Relaxed structures: BaFe2C2

One point defect at a time was put into BaFe2C2: Fe vacancy; Ba vacancy; Fe interstitial. The perfect cell has 25 atoms. Its lattice was held, and the atoms relaxed.

BaFe2C2 (I4/mmm), relaxed in PBEsol:
{"group": "I4/mmm", "cell": {"a": 3.487, "c": 11.069}, "sites": [["Ba", "2a", 0, 0, 0], ["C", "4e", 0, 0, 0.317], ["Fe", "4d", 0, 0.5, 0.25]]}

A neutral Fe vacancy in BaFe2C2 (I4/mmm), 25-atom cell, relaxed in PBEsol:
{"group": "I-4", "cell": {"a": 7.796, "c": 11.069}, "sites": [["Ba", "2a", 0, 0, 0], ["Ba", "8g", 0.0977, 0.3062, 0.4956], ["C", "4e", 0, 0, 0.3212], ["C", "8g", 0.1011, 0.2996, 0.8185], ["C", "8g", 0.1043, 0.2881, 0.1806], ["Fe", "2d", 0, 0.5, 0.75], ["Fe", "8g", 0.0978, 0.8012, 0.7479], ["Fe", "8g", 0.0986, 0.7922, 0.2514]]}

A neutral Ba vacancy in BaFe2C2 (I4/mmm), 25-atom cell, relaxed in PBEsol:
{"group": "I4/m", "cell": {"a": 7.796, "c": 11.069}, "sites": [["Ba", "8h", 0.1388, 0.3102, 0.5], ["C", "4e", 0, 0, 0.3206], ["C", "16i", 0.1003, 0.3, 0.1873], ["Fe", "4d", 0, 0.5, 0.25], ["Fe", "16i", 0.099, 0.8009, 0.2525]]}

A neutral Fe interstitial in BaFe2C2 (I4/mmm), 25-atom cell, spin-polarized, relaxed in PBEsol:
26
Lattice="-6.973 3.4865 0 -3.4865 -6.973 0 -1.7433 5.2298 5.5346" pbc="T T T"
Ba -6.625 -3.875 0
Ba -3.377 -3.433 0
Fe -8.326 -2.155 0
Ba -3.429 -0.153 0
Ba -0.152 -0.118 0
Ba -6.772 0.058 0
C -8.744 -1.718 1.795
C -5.17 1.667 2.026
C -5.117 -1.776 2.07
C -1.706 1.649 2.112
C -8.713 1.739 2.141
Fe -6.934 -1.789 2.595
Fe -5.191 3.454 2.596
Fe -8.679 -0.041 2.737
Fe -6.929 5.187 2.747
Fe -5.18 -3.533 2.772
Fe -5.186 -0.042 2.788
Fe -6.923 1.697 2.762
Fe -3.449 1.702 2.798
Fe -3.447 -1.776 2.938
Fe -8.677 3.441 2.939
C -6.936 -0.094 3.423
C -3.483 3.483 3.394
C -10.399 -0.077 3.508
C -6.861 3.453 3.465
C -3.514 0.025 3.74
